Relaxed structures: Tl2CdGeSe4

One point defect at a time was put into Tl2CdGeSe4: Ge-on-Se antisite; Tl vacancy. The perfect cell has 32 atoms. Its lattice was held, and the atoms relaxed.

Tl2CdGeSe4 (I-42m), relaxed in r2SCAN:
{"group": "I-42m", "cell": {"a": 8.107, "c": 6.788}, "sites": [["Cd", "2a", 0, 0, 0], ["Ge", "2b", 0, 0, 0.5], ["Se", "8i", 0.1638, 0.1638, 0.2839], ["Tl", "4c", 0, 0.5, 0]]}

A neutral Ge-on-Se antisite in Tl2CdGeSe4 (I-42m), 32-atom cell, relaxed in r2SCAN:
32
Lattice="0 -8.107 -6.788 -8.107 0 6.788 0 8.107 -6.788" pbc="T T T"
Ge -0.024 0.024 -10.118
Se -1.287 -1.398 -8.621
Se -2.754 2.754 -8.343
Tl -3.929 -0.126 -6.876
Ge -4.02 4.02 -6.761
Cd -0.07 -8.037 -6.688
Se -2.724 -2.725 -5.311
Se -5.357 2.695 -5.306
Se -2.695 5.357 -5.306
Ge -1.455 -6.652 -4.802
Se -6.762 -1.345 -4.791
Se -1.252 1.252 -4.848
Tl -4.098 -7.71 -3.497
Tl -0.397 -4.009 -3.497
Tl -4.143 0.126 -3.49
Tl -0.126 4.143 -3.49
Cd -4.2 -3.907 -3.395
Cd -4.141 4.141 -3.391
Se -6.696 -6.85 -1.913
Se -1.257 -1.411 -1.913
Se -6.71 1.287 -1.833
Se -2.736 2.736 -1.524
Se -5.402 -2.705 -1.363
Se -5.387 5.387 -1.402
Tl -8.039 -4.171 -0.108
Tl -3.936 -0.068 -0.108
Tl -7.981 3.929 -0.088
Ge -4.026 4.026 -0.007
Cd -7.991 -0.116 0.053
Se -5.383 2.724 1.477
Se -6.685 -1.422 2.018
Ge -8.049 -0.058 3.421

A neutral Ge-on-Se antisite in Tl2CdGeSe4 (I-42m), 32-atom cell, relaxed in PBEsol:
32
Lattice="0 -7.9294 -6.687 -7.9294 0 6.687 0 7.9294 -6.687" pbc="T T T"
Ge -0.07 0.07 -9.997
Se -1.316 -1.386 -8.493
Se -2.631 2.631 -8.23
Tl -3.895 -0.082 -6.728
Ge -3.927 3.927 -6.67
Cd -0.084 -7.846 -6.61
Se -2.623 -2.628 -5.221
Se -5.285 2.602 -5.216
Se -2.602 5.285 -5.216
Ge -1.515 -6.415 -4.796
Se -6.609 -1.32 -4.756
Se -1.274 1.274 -4.785
Tl -3.967 -7.696 -3.413
Tl -0.233 -3.962 -3.413
Tl -4.035 0.048 -3.397
Tl -0.048 4.035 -3.397
Cd -4.053 -3.876 -3.345
Cd -4.026 4.026 -3.349
Se -6.507 -6.662 -1.877
Se -1.267 -1.422 -1.877
Se -6.543 1.316 -1.806
Se -2.639 2.639 -1.515
Se -5.31 -2.619 -1.386
Se -5.313 5.313 -1.43
Tl -7.911 -4.075 -0.073
Tl -3.854 -0.018 -0.073
Cd -7.844 -0.086 0.035
Tl -7.847 3.895 -0.041
Ge -3.952 3.952 -0.01
Se -5.301 2.623 1.466
Se -6.51 -1.419 1.949
Ge -7.877 -0.052 3.366

A neutral Tl vacancy in Tl2CdGeSe4 (I-42m), 32-atom cell, relaxed in r2SCAN:
{"group": "F222", "cell": {"a": 13.576, "b": 16.214, "c": 16.214}, "sites": [["Cd", "8f", 0, 0.2476, 0.5], ["Cd", "8i", 0.25, 0.0005, 0.75], ["Ge", "8g", 0, 0, 0.2466], ["Ge", "8h", 0.25, 0.25, 0.5023], ["Se", "16k", 0.1061, 0.0837, 0.329], ["Se", "16k", 0.11, 0.0797, 0.8356], ["Se", "16k", 0.1414, 0.1675, 0.5831], ["Se", "16k", 0.1423, 0.1683, 0.081], ["Tl", "4a", 0, 0, 0], ["Tl", "4b", 0, 0, 0.5], ["Tl", "4c", 0.25, 0.25, 0.25], ["Tl", "8e", 0.2496, 0, 0.5], ["Tl", "8j", 0.0361, 0.25, 0.75]]}

A neutral Tl vacancy in Tl2CdGeSe4 (I-42m), 32-atom cell, relaxed in PBEsol:
{"group": "F222", "cell": {"a": 13.374, "b": 15.859, "c": 15.859}, "sites": [["Cd", "8f", 0, 0.2474, 0.5], ["Cd", "8i", 0.25, 0.0004, 0.75], ["Ge", "8g", 0, 0, 0.2464], ["Ge", "8h", 0.25, 0.25, 0.5024], ["Se", "16k", 0.1072, 0.0865, 0.3312], ["Se", "16k", 0.1115, 0.0822, 0.838], ["Se", "16k", 0.14, 0.1652, 0.5857], ["Se", "16k", 0.141, 0.1661, 0.0836], ["Tl", "4a", 0, 0, 0], ["Tl", "4b", 0, 0, 0.5], ["Tl", "4c", 0.25, 0.25, 0.25], ["Tl", "8e", 0.2495, 0, 0.5], ["Tl", "8j", 0.0319, 0.25, 0.75]]}
